Relaxed structures from a DFT study of N at the coincidence interface of Mo(110) with Ti(0001)

They can include metastable forms and reference structures, such as a clean host or a free molecule. Learned potentials proposed many of the starting structures, and made any amorphous part.

A periodic cell (Mo90NTi56), relaxed in r2SCAN with the first 29 atoms held:
147
Lattice="0 7.7175 0 -13.6428 0 0 -0.4604 0.2847 22.5876" pbc="T T T"
Ti -8.291 3.054 19.287
Ti -9.329 5.986 19.28
Ti -10.351 1.197 19.369
Ti -13.25 1.734 19.386
Ti -2.464 1.994 19.376
Ti -5.329 2.305 19.384
Ti -11.328 4.028 19.397
Ti -0.557 4.403 19.378
Ti -3.414 4.654 19.372
Ti -6.286 5.035 19.383
Ti -12.299 6.763 19.404
Ti -1.513 7.059 19.379
Ti -4.371 7.33 19.373
Ti -7.268 7.846 19.357
Mo -0.627 0.633 21.62
Mo -8.83 0.688 21.631
Mo -3.367 0.73 21.611
Mo -9.736 3.237 21.642
Mo -1.538 3.235 21.611
Mo -4.283 3.332 21.618
Mo -13.357 5.752 21.632
Mo -2.453 5.841 21.608
Mo -7.922 5.859 21.638
Mo -5.194 5.923 21.632
Mo -11.559 0.61 21.684
Mo -6.092 0.772 21.662
Mo -12.452 3.169 21.651
Mo -7.003 3.317 21.664
Mo -10.648 5.784 21.671
Mo -2.001 1.686 1.231
Mo -0.182 4.242 1.238
Mo -2.912 4.267 1.231
Mo -3.821 6.844 1.24
Mo -1.092 6.822 1.233
Mo -12.916 1.668 1.252
Mo -10.173 1.658 1.285
Mo -7.463 1.701 1.297
Mo -4.732 1.703 1.25
Mo -11.087 4.229 1.27
Mo -8.365 4.257 1.305
Mo -5.645 4.282 1.258
Mo -12.005 6.808 1.263
Mo -9.268 6.813 1.301
Mo -6.557 6.854 1.275
Mo -11.105 0.389 3.49
Mo -8.366 0.392 3.493
Mo -5.631 0.394 3.488
Mo -2.911 0.396 3.474
Mo -0.191 0.388 3.476
Mo -12.013 2.957 3.481
Mo -9.282 2.967 3.496
Mo -6.539 2.963 3.493
Mo -3.818 2.972 3.477
Mo -1.099 2.963 3.474
Mo -12.924 5.528 3.477
Mo -10.195 5.538 3.493
Mo -7.45 5.536 3.493
Mo -4.725 5.544 3.479
Mo -2.005 5.538 3.473
Mo -12.931 1.67 5.712
Mo -10.195 1.67 5.717
Mo -7.459 1.676 5.719
Mo -4.729 1.676 5.72
Mo -2.011 1.668 5.715
Mo -11.109 4.243 5.715
Mo -8.367 4.242 5.712
Mo -2.916 4.244 5.717
Mo -0.194 4.235 5.714
Mo -5.637 4.251 5.72
Mo -12.026 6.816 5.706
Mo -9.28 6.813 5.713
Mo -6.551 6.827 5.722
Mo -3.822 6.819 5.72
Mo -1.105 6.811 5.712
Mo -11.103 0.368 7.917
Mo -8.391 0.401 7.937
Mo -0.197 0.365 7.934
Mo -12 2.933 7.943
Mo -9.293 2.963 7.926
Mo -6.552 2.969 7.939
Mo -12.927 5.503 7.928
Mo -10.2 5.522 7.901
Mo -7.463 5.54 7.929
Mo -5.648 0.395 7.952
Mo -2.921 0.375 7.955
Mo -1.101 2.94 7.95
Mo -3.827 2.959 7.957
Mo -4.737 5.536 7.955
Mo -2.009 5.514 7.955
Mo -12.967 1.566 10.112
Mo -7.447 1.757 10.126
Mo -8.38 4.282 10.105
Mo -12.039 6.738 10.093
Mo -9.27 6.789 10.113
Mo -10.208 1.638 10.231
Mo -2.025 1.628 10.164
Mo -4.737 1.707 10.162
Mo -13.83 4.155 10.164
Mo -11.117 4.228 10.155
Mo -2.924 4.23 10.168
Mo -5.662 4.302 10.16
Mo -1.106 6.741 10.161
Mo -3.836 6.822 10.166
Mo -6.566 6.886 10.157
Ti -8.371 0.842 12.332
Ti -2.902 0.363 12.415
Ti -5.664 0.523 12.405
N -10.232 1.552 12.403
Ti -12.029 2.396 12.372
Ti -1.095 2.783 12.412
Ti -3.858 3.006 12.414
Ti -6.672 3.2 12.429
Ti -12.732 5.158 12.419
Ti -1.97 5.447 12.417
Ti -4.802 5.621 12.412
Ti -7.669 5.854 12.358
Ti -10.877 7.277 12.385
Ti -13.753 7.821 12.421
Ti -9.546 3.553 12.464
Ti -10.293 1.308 14.493
Ti -5.353 2.392 14.726
Ti -11.326 3.958 14.719
Ti -0.527 4.343 14.718
Ti -6.313 5.152 14.712
Ti -9.376 6.109 14.721
Ti -1.498 7.029 14.744
Ti -7.24 0.214 14.764
Ti -13.255 1.641 14.778
Ti -2.47 1.997 14.754
Ti -3.42 4.68 14.757
Ti -12.274 6.704 14.767
Ti -4.361 7.395 14.764
Ti -8.265 3.192 14.89
Ti -8.672 1.257 17.027
Ti -11.621 2.14 17.042
Ti -9.749 4.218 17.045
Ti -7.643 6.195 17.023
Ti -2.87 0.362 17.065
Ti -5.742 0.771 17.062
Ti -0.95 2.692 17.063
Ti -3.84 3.047 17.064
Ti -6.623 3.496 17.07
Ti -12.637 4.913 17.081
Ti -1.904 5.386 17.056
Ti -4.796 5.777 17.053
Ti -10.714 7.082 17.06
Ti -13.638 7.658 17.091

A periodic cell (Mo90NTi56), relaxed in r2SCAN with the first 29 atoms held:
147
Lattice="0 7.7175 0 -13.6428 0 0 -0.4604 0.2847 22.5876" pbc="T T T"
Ti -8.291 3.054 19.287
Ti -9.329 5.986 19.28
Ti -10.351 1.197 19.369
Ti -13.25 1.734 19.386
Ti -2.464 1.994 19.376
Ti -5.329 2.305 19.384
Ti -11.328 4.028 19.397
Ti -0.557 4.403 19.378
Ti -3.414 4.654 19.372
Ti -6.286 5.035 19.383
Ti -12.299 6.763 19.404
Ti -1.513 7.059 19.379
Ti -4.371 7.33 19.373
Ti -7.268 7.846 19.357
Mo -0.627 0.633 21.62
Mo -8.83 0.688 21.631
Mo -3.367 0.73 21.611
Mo -9.736 3.237 21.642
Mo -1.538 3.235 21.611
Mo -4.283 3.332 21.618
Mo -13.357 5.752 21.632
Mo -2.453 5.841 21.608
Mo -7.922 5.859 21.638
Mo -5.194 5.923 21.632
Mo -11.559 0.61 21.684
Mo -6.092 0.772 21.662
Mo -12.452 3.169 21.651
Mo -7.003 3.317 21.664
Mo -10.648 5.784 21.671
Mo -12.914 1.669 1.248
Mo -4.731 1.705 1.247
Mo -2 1.689 1.229
Mo -0.18 4.244 1.236
Mo -2.911 4.268 1.228
Mo -3.819 6.846 1.238
Mo -1.091 6.824 1.23
Mo -10.171 1.659 1.283
Mo -7.462 1.702 1.293
Mo -11.085 4.229 1.267
Mo -8.364 4.259 1.301
Mo -5.644 4.283 1.255
Mo -12.002 6.808 1.261
Mo -9.265 6.814 1.298
Mo -6.555 6.855 1.273
Mo -11.102 0.389 3.483
Mo -8.363 0.393 3.49
Mo -5.63 0.397 3.481
Mo -2.912 0.4 3.467
Mo -0.19 0.388 3.469
Mo -12.011 2.959 3.478
Mo -9.277 2.967 3.491
Mo -6.537 2.966 3.487
Mo -3.817 2.976 3.472
Mo -1.099 2.964 3.468
Mo -12.921 5.529 3.47
Mo -10.191 5.537 3.489
Mo -7.449 5.537 3.489
Mo -4.725 5.547 3.475
Mo -2.003 5.541 3.468
Mo -12.928 1.671 5.703
Mo -10.189 1.674 5.705
Mo -7.454 1.676 5.713
Mo -4.728 1.683 5.715
Mo -2.008 1.674 5.708
Mo -11.103 4.245 5.698
Mo -8.363 4.246 5.709
Mo -0.193 4.242 5.705
Mo -5.636 4.256 5.716
Mo -2.917 4.252 5.707
Mo -12.015 6.816 5.697
Mo -9.277 6.816 5.711
Mo -6.545 6.826 5.719
Mo -3.819 6.825 5.711
Mo -1.104 6.815 5.701
Mo -11.096 0.359 7.904
Mo -8.386 0.408 7.921
Mo -5.639 0.399 7.939
Mo -2.915 0.387 7.948
Mo -0.188 0.355 7.918
Mo -11.999 2.934 7.92
Mo -9.287 2.961 7.904
Mo -6.552 2.976 7.937
Mo -3.826 2.969 7.948
Mo -1.117 2.955 7.925
Mo -12.922 5.491 7.905
Mo -10.189 5.519 7.907
Mo -4.73 5.543 7.948
Mo -2.01 5.524 7.946
Mo -7.466 5.55 7.925
Mo -13.011 1.679 10.042
Mo -7.448 1.735 10.107
Mo -13.82 4.205 10.141
Mo -11.095 4.199 10.146
Mo -8.361 4.252 10.127
Mo -5.637 4.322 10.147
Mo -11.996 6.763 10.098
Mo -1.084 6.762 10.145
Mo -6.536 6.894 10.127
Mo -10.225 1.566 10.202
Mo -4.728 1.73 10.158
Mo -2.012 1.659 10.155
Mo -2.908 4.256 10.167
Mo -9.214 6.761 10.161
Mo -3.819 6.857 10.169
N -11.806 0.673 11.407
Ti -2.877 0.392 12.419
Ti -5.729 0.651 12.408
Ti -0.991 2.786 12.424
Ti -3.84 3.038 12.409
Ti -6.693 3.343 12.394
Ti -12.691 5.094 12.439
Ti -1.931 5.446 12.416
Ti -4.791 5.697 12.406
Ti -7.659 6.095 12.411
Ti -13.589 7.843 12.365
Ti -8.605 1.233 12.474
Ti -11.727 2.324 12.541
Ti -9.653 4.129 12.512
Ti -10.689 7.162 12.548
Ti -7.307 0.276 14.716
Ti -2.477 2.031 14.738
Ti -5.363 2.463 14.709
Ti -8.273 3.111 14.739
Ti -0.534 4.326 14.742
Ti -3.431 4.727 14.732
Ti -6.336 5.213 14.703
Ti -1.484 7.051 14.724
Ti -4.386 7.44 14.726
Ti -10.294 1.126 14.807
Ti -13.261 1.607 14.755
Ti -11.341 3.915 14.793
Ti -9.285 5.97 14.776
Ti -12.314 6.619 14.765
Ti -5.736 0.79 17.046
Ti -6.669 3.517 17.047
Ti -1.911 5.394 17.05
Ti -2.87 0.372 17.052
Ti -8.629 1.295 17.081
Ti -11.687 2.14 17.098
Ti -0.952 2.676 17.068
Ti -3.839 3.074 17.059
Ti -9.674 4.133 17.062
Ti -12.644 4.921 17.106
Ti -4.792 5.784 17.055
Ti -7.624 6.251 17.058
Ti -10.708 7.017 17.075
Ti -13.628 7.659 17.084

A periodic cell (Mo90NTi56), relaxed in r2SCAN with the first 29 atoms held:
147
Lattice="0 7.7175 0 -13.6428 0 0 -0.4604 0.2847 22.5876" pbc="T T T"
Ti -8.291 3.054 19.287
Ti -9.329 5.986 19.28
Ti -10.351 1.197 19.369
Ti -13.25 1.734 19.386
Ti -2.464 1.994 19.376
Ti -5.329 2.305 19.384
Ti -11.328 4.028 19.397
Ti -0.557 4.403 19.378
Ti -3.414 4.654 19.372
Ti -6.286 5.035 19.383
Ti -12.299 6.763 19.404
Ti -1.513 7.059 19.379
Ti -4.371 7.33 19.373
Ti -7.268 7.846 19.357
Mo -0.627 0.633 21.62
Mo -8.83 0.688 21.631
Mo -3.367 0.73 21.611
Mo -9.736 3.237 21.642
Mo -1.538 3.235 21.611
Mo -4.283 3.332 21.618
Mo -13.357 5.752 21.632
Mo -2.453 5.841 21.608
Mo -7.922 5.859 21.638
Mo -5.194 5.923 21.632
Mo -11.559 0.61 21.684
Mo -6.092 0.772 21.662
Mo -12.452 3.169 21.651
Mo -7.003 3.317 21.664
Mo -10.648 5.784 21.671
Mo -12.914 1.661 1.248
Mo -4.729 1.696 1.247
Mo -2 1.68 1.229
Mo -0.18 4.237 1.236
Mo -2.908 4.26 1.231
Mo -3.819 6.837 1.237
Mo -1.09 6.816 1.231
Mo -10.17 1.649 1.283
Mo -7.461 1.693 1.292
Mo -11.084 4.22 1.268
Mo -8.364 4.25 1.3
Mo -5.643 4.274 1.256
Mo -12.002 6.799 1.26
Mo -9.265 6.804 1.299
Mo -6.554 6.846 1.272
Mo -11.101 0.374 3.485
Mo -8.36 0.375 3.489
Mo -5.626 0.379 3.482
Mo -2.907 0.384 3.47
Mo -0.188 0.372 3.471
Mo -12.01 2.941 3.474
Mo -9.276 2.949 3.491
Mo -6.535 2.95 3.485
Mo -1.095 2.949 3.471
Mo -3.815 2.96 3.473
Mo -12.92 5.514 3.472
Mo -10.191 5.521 3.489
Mo -7.446 5.52 3.489
Mo -4.72 5.529 3.475
Mo -2.003 5.525 3.466
Mo -12.925 1.645 5.707
Mo -10.188 1.646 5.698
Mo -7.447 1.649 5.709
Mo -4.721 1.658 5.713
Mo -2.006 1.652 5.71
Mo -11.102 4.219 5.699
Mo -8.36 4.219 5.709
Mo -5.632 4.231 5.718
Mo -2.909 4.227 5.711
Mo -0.194 4.218 5.702
Mo -12.016 6.791 5.708
Mo -9.273 6.794 5.705
Mo -6.54 6.799 5.715
Mo -3.815 6.801 5.713
Mo -1.098 6.793 5.71
Mo -11.085 0.326 7.921
Mo -0.2 0.346 7.929
Mo -8.375 0.361 7.907
Mo -5.633 0.368 7.939
Mo -12.008 2.883 7.9
Mo -9.277 2.919 7.899
Mo -6.546 2.945 7.925
Mo -1.098 2.918 7.945
Mo -12.916 5.467 7.92
Mo -10.182 5.475 7.899
Mo -7.469 5.525 7.928
Mo -4.725 5.513 7.945
Mo -2.911 0.362 7.951
Mo -3.816 2.938 7.951
Mo -2.001 5.498 7.95
Mo -12.912 1.588 10.13
Mo -7.438 1.658 10.102
Mo -13.814 4.139 10.143
Mo -11.086 4.144 10.087
Mo -8.297 4.158 10.144
Mo -5.625 4.285 10.139
Mo -12.084 6.781 10.06
Mo -6.544 6.855 10.118
Mo -10.183 1.59 10.153
Mo -1.993 1.631 10.169
Mo -4.722 1.703 10.155
Mo -2.903 4.234 10.172
Mo -9.313 6.674 10.209
Mo -3.813 6.827 10.163
Mo -1.091 6.751 10.157
N -10.875 5.737 11.417
Ti -2.907 0.384 12.412
Ti -5.758 0.66 12.398
Ti -8.679 1.338 12.448
Ti -11.748 2.394 12.445
Ti -0.992 2.786 12.42
Ti -3.852 3.039 12.407
Ti -6.709 3.385 12.392
Ti -12.659 5.17 12.37
Ti -1.939 5.455 12.422
Ti -4.79 5.702 12.411
Ti -13.701 7.839 12.423
Ti -9.768 4.439 12.528
Ti -7.648 6.176 12.455
Ti -10.754 7.314 12.618
Ti -7.343 0.364 14.715
Ti -13.227 1.628 14.746
Ti -2.481 2.04 14.731
Ti -5.376 2.497 14.704
Ti -8.306 3.189 14.742
Ti -0.538 4.359 14.733
Ti -3.436 4.744 14.731
Ti -6.344 5.262 14.707
Ti -1.53 7.067 14.739
Ti -4.418 7.473 14.721
Ti -10.359 1.229 14.818
Ti -11.374 3.927 14.771
Ti -9.302 6.066 14.824
Ti -12.342 6.631 14.763
Ti -5.751 0.808 17.047
Ti -6.684 3.539 17.038
Ti -2.889 0.39 17.058
Ti -8.641 1.316 17.071
Ti -11.703 2.173 17.108
Ti -0.959 2.689 17.058
Ti -3.847 3.087 17.057
Ti -9.692 4.154 17.061
Ti -12.653 4.939 17.099
Ti -1.916 5.402 17.054
Ti -4.789 5.798 17.054
Ti -7.617 6.277 17.064
Ti -10.736 7.069 17.08
Ti -13.639 7.68 17.088

A periodic cell (Mo90NTi56), relaxed in r2SCAN with the first 29 atoms held:
147
Lattice="0 7.7175 0 -13.6428 0 0 -0.4604 0.2847 22.5876" pbc="T T T"
Ti -8.291 3.054 19.287
Ti -9.329 5.986 19.28
Ti -10.351 1.197 19.369
Ti -13.25 1.734 19.386
Ti -2.464 1.994 19.376
Ti -5.329 2.305 19.384
Ti -11.328 4.028 19.397
Ti -0.557 4.403 19.378
Ti -3.414 4.654 19.372
Ti -6.286 5.035 19.383
Ti -12.299 6.763 19.404
Ti -1.513 7.059 19.379
Ti -4.371 7.33 19.373
Ti -7.268 7.846 19.357
Mo -0.627 0.633 21.62
Mo -8.83 0.688 21.631
Mo -3.367 0.73 21.611
Mo -9.736 3.237 21.642
Mo -1.538 3.235 21.611
Mo -4.283 3.332 21.618
Mo -13.357 5.752 21.632
Mo -2.453 5.841 21.608
Mo -7.922 5.859 21.638
Mo -5.194 5.923 21.632
Mo -11.559 0.61 21.684
Mo -6.092 0.772 21.662
Mo -12.452 3.169 21.651
Mo -7.003 3.317 21.664
Mo -10.648 5.784 21.671
Mo -12.915 1.677 1.248
Mo -4.731 1.713 1.248
Mo -2.002 1.696 1.227
Mo -2.912 4.277 1.228
Mo -0.181 4.251 1.235
Mo -1.092 6.832 1.23
Mo -3.822 6.853 1.235
Mo -10.17 1.668 1.282
Mo -7.463 1.712 1.294
Mo -11.085 4.239 1.267
Mo -8.365 4.269 1.301
Mo -5.646 4.292 1.256
Mo -12.003 6.817 1.26
Mo -9.266 6.823 1.298
Mo -6.557 6.864 1.273
Mo -11.104 0.405 3.484
Mo -8.367 0.41 3.491
Mo -5.635 0.413 3.481
Mo -2.913 0.415 3.469
Mo -0.191 0.403 3.466
Mo -12.013 2.974 3.475
Mo -9.281 2.984 3.491
Mo -6.541 2.983 3.487
Mo -3.822 2.991 3.469
Mo -1.101 2.98 3.465
Mo -12.923 5.546 3.472
Mo -10.193 5.554 3.488
Mo -7.451 5.553 3.49
Mo -4.728 5.562 3.475
Mo -2.008 5.556 3.465
Mo -12.928 1.695 5.695
Mo -10.194 1.696 5.712
Mo -7.459 1.703 5.716
Mo -4.731 1.706 5.713
Mo -2.015 1.695 5.699
Mo -11.106 4.271 5.703
Mo -8.369 4.271 5.711
Mo -5.643 4.281 5.717
Mo -2.92 4.272 5.706
Mo -0.197 4.267 5.7
Mo -12.018 6.842 5.695
Mo -9.28 6.842 5.71
Mo -1.104 6.839 5.704
Mo -6.551 6.851 5.717
Mo -3.829 6.85 5.705
Mo -11.103 0.402 7.912
Mo -8.386 0.435 7.921
Mo -5.644 0.429 7.944
Mo -2.924 0.413 7.946
Mo -0.193 0.382 7.908
Mo -12.01 2.961 7.908
Mo -9.301 3.007 7.916
Mo -6.556 3.004 7.935
Mo -3.83 2.993 7.945
Mo -1.104 2.96 7.916
Mo -12.913 5.541 7.918
Mo -10.199 5.559 7.901
Mo -7.473 5.581 7.936
Mo -4.741 5.574 7.945
Mo -2.034 5.564 7.921
Mo -0.292 4.297 10.029
Mo -12.908 1.66 10.11
Mo -1.999 1.667 10.146
Mo -7.445 1.78 10.114
Mo -8.361 4.332 10.114
Mo -12.012 6.805 10.133
Mo -1.091 6.825 10.145
Mo -9.279 6.85 10.144
Mo -6.551 6.937 10.14
Mo -10.131 1.648 10.169
Mo -4.734 1.761 10.165
Mo -11.138 4.18 10.194
Mo -2.932 4.283 10.153
Mo -5.644 4.35 10.154
Mo -3.825 6.879 10.165
N -12.733 3.322 11.398
Ti -2.866 0.383 12.412
Ti -5.728 0.64 12.403
Ti -8.604 1.103 12.428
Ti -0.873 2.785 12.366
Ti -3.809 3.043 12.417
Ti -6.667 3.319 12.402
Ti -1.924 5.442 12.423
Ti -4.777 5.69 12.41
Ti -7.635 6.033 12.401
Ti -13.63 7.768 12.436
Ti -9.566 4.012 12.514
Ti -12.674 5.015 12.498
Ti -10.616 6.896 12.528
Ti -11.609 2.15 12.554
Ti -7.289 0.22 14.71
Ti -2.428 2.016 14.722
Ti -5.334 2.425 14.716
Ti -8.255 3.015 14.728
Ti -0.554 4.302 14.746
Ti -3.427 4.712 14.74
Ti -6.328 5.171 14.705
Ti -1.486 7.014 14.736
Ti -4.379 7.421 14.727
Ti -10.262 1.008 14.786
Ti -13.242 1.59 14.764
Ti -11.272 3.842 14.788
Ti -9.246 5.889 14.761
Ti -12.289 6.603 14.777
Ti -2.866 0.364 17.047
Ti -6.661 3.497 17.045
Ti -5.736 0.773 17.051
Ti -8.628 1.273 17.079
Ti -11.663 2.098 17.095
Ti -0.945 2.654 17.066
Ti -3.823 3.056 17.055
Ti -9.653 4.105 17.072
Ti -12.632 4.89 17.098
Ti -1.903 5.377 17.058
Ti -4.785 5.771 17.055
Ti -7.618 6.233 17.066
Ti -10.689 6.979 17.076
Ti -13.614 7.64 17.091

A periodic cell (Mo90NTi56), relaxed in r2SCAN with the first 29 atoms held:
147
Lattice="0 7.7175 0 -13.6428 0 0 -0.4604 0.2847 22.5876" pbc="T T T"
Ti -8.291 3.054 19.287
Ti -9.329 5.986 19.28
Ti -10.351 1.197 19.369
Ti -13.25 1.734 19.386
Ti -2.464 1.994 19.376
Ti -5.329 2.305 19.384
Ti -11.328 4.028 19.397
Ti -0.557 4.403 19.378
Ti -3.414 4.654 19.372
Ti -6.286 5.035 19.383
Ti -12.299 6.763 19.404
Ti -1.513 7.059 19.379
Ti -4.371 7.33 19.373
Ti -7.268 7.846 19.357
Mo -0.627 0.633 21.62
Mo -8.83 0.688 21.631
Mo -3.367 0.73 21.611
Mo -9.736 3.237 21.642
Mo -1.538 3.235 21.611
Mo -4.283 3.332 21.618
Mo -13.357 5.752 21.632
Mo -2.453 5.841 21.608
Mo -7.922 5.859 21.638
Mo -5.194 5.923 21.632
Mo -11.559 0.61 21.684
Mo -6.092 0.772 21.662
Mo -12.452 3.169 21.651
Mo -7.003 3.317 21.664
Mo -10.648 5.784 21.671
Mo -12.91 1.681 1.249
Mo -4.724 1.715 1.248
Mo -1.993 1.698 1.229
Mo -2.905 4.278 1.23
Mo -0.175 4.255 1.237
Mo -1.085 6.834 1.232
Mo -3.813 6.856 1.236
Mo -10.165 1.673 1.284
Mo -7.456 1.716 1.293
Mo -11.08 4.243 1.267
Mo -8.359 4.273 1.302
Mo -5.637 4.295 1.256
Mo -11.997 6.821 1.261
Mo -9.26 6.828 1.299
Mo -6.549 6.868 1.274
Mo -11.095 0.417 3.485
Mo -8.353 0.417 3.491
Mo -5.616 0.419 3.482
Mo -2.897 0.42 3.47
Mo -0.178 0.411 3.473
Mo -12.001 2.984 3.479
Mo -9.27 2.994 3.491
Mo -6.525 2.989 3.487
Mo -3.801 2.996 3.47
Mo -1.086 2.986 3.47
Mo -12.91 5.553 3.474
Mo -10.184 5.566 3.491
Mo -7.437 5.561 3.488
Mo -4.71 5.566 3.477
Mo -1.989 5.561 3.468
Mo -12.913 1.709 5.71
Mo -10.179 1.707 5.707
Mo -7.438 1.715 5.71
Mo -4.706 1.712 5.714
Mo -1.986 1.703 5.713
Mo -11.091 4.284 5.713
Mo -8.35 4.286 5.701
Mo -5.613 4.289 5.708
Mo -2.893 4.278 5.711
Mo -0.175 4.279 5.712
Mo -1.082 6.848 5.711
Mo -12.004 6.856 5.71
Mo -9.265 6.855 5.699
Mo -6.527 6.863 5.715
Mo -3.795 6.852 5.711
Mo -11.08 0.424 7.906
Mo -5.602 0.434 7.929
Mo -0.164 0.411 7.944
Mo -8.368 0.455 7.923
Mo -11.983 2.978 7.918
Mo -9.275 3.024 7.909
Mo -6.53 3.03 7.92
Mo -3.799 3.001 7.95
Mo -1.076 2.987 7.944
Mo -12.898 5.555 7.929
Mo -10.171 5.585 7.91
Mo -7.439 5.612 7.904
Mo -4.704 5.581 7.945
Mo -2.889 0.419 7.951
Mo -1.983 5.561 7.953
Mo -7.354 1.723 10.048
Mo -12.912 1.656 10.117
Mo -13.827 4.213 10.141
Mo -8.36 4.332 10.102
Mo -5.632 4.351 10.139
Mo -11.996 6.852 10.136
Mo -9.264 6.902 10.143
Mo -6.549 6.907 10.134
Mo -4.709 1.735 10.153
Mo -1.995 1.665 10.166
Mo -10.132 1.84 10.199
Mo -11.145 4.346 10.157
Mo -2.903 4.26 10.173
Mo -1.082 6.79 10.158
Mo -3.814 6.86 10.164
N -8.566 2.719 11.444
Ti -6.742 3.268 12.347
Ti -2.897 0.371 12.411
Ti -5.728 0.587 12.404
Ti -0.999 2.747 12.423
Ti -3.859 3.027 12.421
Ti -12.722 5.016 12.434
Ti -1.947 5.428 12.415
Ti -4.795 5.663 12.413
Ti -7.663 6.024 12.424
Ti -13.685 7.769 12.409
Ti -8.627 0.986 12.472
Ti -11.775 2.161 12.469
Ti -9.722 3.994 12.5
Ti -10.737 6.974 12.523
Ti -7.299 0.199 14.731
Ti -2.495 1.984 14.738
Ti -5.397 2.41 14.696
Ti -11.376 3.824 14.741
Ti -0.576 4.296 14.744
Ti -3.439 4.69 14.75
Ti -6.352 5.123 14.697
Ti -9.329 5.932 14.743
Ti -1.528 7.006 14.733
Ti -4.41 7.401 14.728
Ti -10.36 1.057 14.751
Ti -13.281 1.571 14.758
Ti -12.34 6.569 14.759
Ti -8.307 3.062 14.851
Ti -6.658 3.486 17.048
Ti -2.883 0.348 17.057
Ti -5.749 0.771 17.05
Ti -8.66 1.244 17.066
Ti -11.676 2.107 17.089
Ti -0.964 2.651 17.065
Ti -3.85 3.044 17.056
Ti -9.715 4.126 17.055
Ti -12.648 4.88 17.094
Ti -1.916 5.37 17.059
Ti -4.805 5.766 17.052
Ti -7.637 6.198 17.052
Ti -10.722 7 17.076
Ti -13.634 7.629 17.083

A periodic cell (Mo90NTi56), relaxed in r2SCAN with the first 29 atoms held:
147
Lattice="0 7.7175 0 -13.6428 0 0 -0.4604 0.2847 22.5876" pbc="T T T"
Ti -8.291 3.054 19.287
Ti -9.329 5.986 19.28
Ti -10.351 1.197 19.369
Ti -13.25 1.734 19.386
Ti -2.464 1.994 19.376
Ti -5.329 2.305 19.384
Ti -11.328 4.028 19.397
Ti -0.557 4.403 19.378
Ti -3.414 4.654 19.372
Ti -6.286 5.035 19.383
Ti -12.299 6.763 19.404
Ti -1.513 7.059 19.379
Ti -4.371 7.33 19.373
Ti -7.268 7.846 19.357
Mo -0.627 0.633 21.62
Mo -8.83 0.688 21.631
Mo -3.367 0.73 21.611
Mo -9.736 3.237 21.642
Mo -1.538 3.235 21.611
Mo -4.283 3.332 21.618
Mo -13.357 5.752 21.632
Mo -2.453 5.841 21.608
Mo -7.922 5.859 21.638
Mo -5.194 5.923 21.632
Mo -11.559 0.61 21.684
Mo -6.092 0.772 21.662
Mo -12.452 3.169 21.651
Mo -7.003 3.317 21.664
Mo -10.648 5.784 21.671
Mo -12.916 1.685 1.247
Mo -4.734 1.72 1.245
Mo -2.003 1.703 1.227
Mo -2.914 4.284 1.227
Mo -0.182 4.259 1.236
Mo -1.093 6.838 1.229
Mo -3.822 6.861 1.236
Mo -10.172 1.677 1.281
Mo -7.464 1.72 1.293
Mo -11.085 4.247 1.266
Mo -8.367 4.278 1.301
Mo -5.646 4.3 1.256
Mo -12.004 6.825 1.26
Mo -9.267 6.832 1.298
Mo -6.558 6.872 1.273
Mo -11.106 0.421 3.483
Mo -8.369 0.425 3.49
Mo -5.637 0.428 3.481
Mo -2.917 0.429 3.467
Mo -0.193 0.419 3.467
Mo -12.015 2.988 3.476
Mo -9.285 3 3.491
Mo -6.546 2.999 3.486
Mo -3.823 3.005 3.471
Mo -1.103 2.994 3.462
Mo -12.924 5.559 3.47
Mo -10.197 5.57 3.489
Mo -7.455 5.569 3.489
Mo -4.732 5.576 3.471
Mo -2.009 5.57 3.464
Mo -12.931 1.72 5.692
Mo -10.197 1.719 5.709
Mo -7.464 1.726 5.713
Mo -4.741 1.73 5.706
Mo -2.015 1.719 5.703
Mo -11.111 4.292 5.71
Mo -8.373 4.295 5.713
Mo -5.645 4.302 5.714
Mo -2.926 4.291 5.699
Mo -0.196 4.289 5.695
Mo -12.022 6.867 5.698
Mo -9.284 6.863 5.709
Mo -6.557 6.876 5.716
Mo -3.831 6.868 5.706
Mo -1.107 6.861 5.699
Mo -11.109 0.435 7.897
Mo -0.185 0.428 7.914
Mo -8.392 0.465 7.931
Mo -5.657 0.46 7.941
Mo -2.951 0.453 7.918
Mo -12.015 3.001 7.917
Mo -9.303 3.033 7.912
Mo -6.559 3.031 7.939
Mo -3.838 3.018 7.945
Mo -1.107 2.988 7.911
Mo -12.925 5.561 7.914
Mo -10.215 5.602 7.91
Mo -7.475 5.608 7.932
Mo -4.745 5.598 7.943
Mo -2.017 5.563 7.918
Mo -1.216 6.915 10.02
Mo -12.931 1.683 10.115
Mo -2.007 1.727 10.147
Mo -7.461 1.828 10.127
Mo -13.813 4.265 10.132
Mo -2.912 4.289 10.148
Mo -8.355 4.378 10.103
Mo -9.277 6.925 10.125
Mo -6.56 6.967 10.148
Mo -10.194 1.73 10.153
Mo -4.741 1.783 10.161
Mo -11.051 4.253 10.171
Mo -5.649 4.381 10.159
Mo -12.054 6.788 10.181
Mo -3.852 6.906 10.151
N -13.663 5.971 11.39
Ti -2.858 0.38 12.419
Ti -5.716 0.631 12.408
Ti -8.58 1.031 12.409
Ti -0.927 2.718 12.437
Ti -3.799 3.035 12.41
Ti -6.662 3.308 12.397
Ti -9.551 3.856 12.45
Ti -1.804 5.443 12.366
Ti -4.747 5.696 12.417
Ti -7.612 6.003 12.402
Ti -11.597 1.967 12.504
Ti -10.543 6.805 12.534
Ti -13.615 7.697 12.466
Ti -12.532 4.866 12.573
Ti -2.434 1.979 14.738
Ti -5.329 2.408 14.719
Ti -8.233 2.966 14.715
Ti -3.378 4.7 14.725
Ti -6.299 5.136 14.711
Ti -9.235 5.795 14.738
Ti -1.496 6.992 14.735
Ti -4.377 7.406 14.736
Ti -7.291 7.895 14.709
Ti -10.231 0.947 14.757
Ti -13.22 1.579 14.768
Ti -11.227 3.729 14.784
Ti -0.538 4.279 14.763
Ti -12.227 6.556 14.787
Ti -5.73 0.761 17.049
Ti -3.82 3.05 17.05
Ti -2.86 0.346 17.055
Ti -8.624 1.264 17.083
Ti -11.645 2.059 17.093
Ti -0.931 2.636 17.075
Ti -6.661 3.481 17.051
Ti -9.642 4.087 17.069
Ti -12.612 4.857 17.099
Ti -1.898 5.358 17.056
Ti -4.771 5.754 17.052
Ti -7.617 6.216 17.062
Ti -10.66 6.953 17.087
Ti -13.606 7.617 17.084
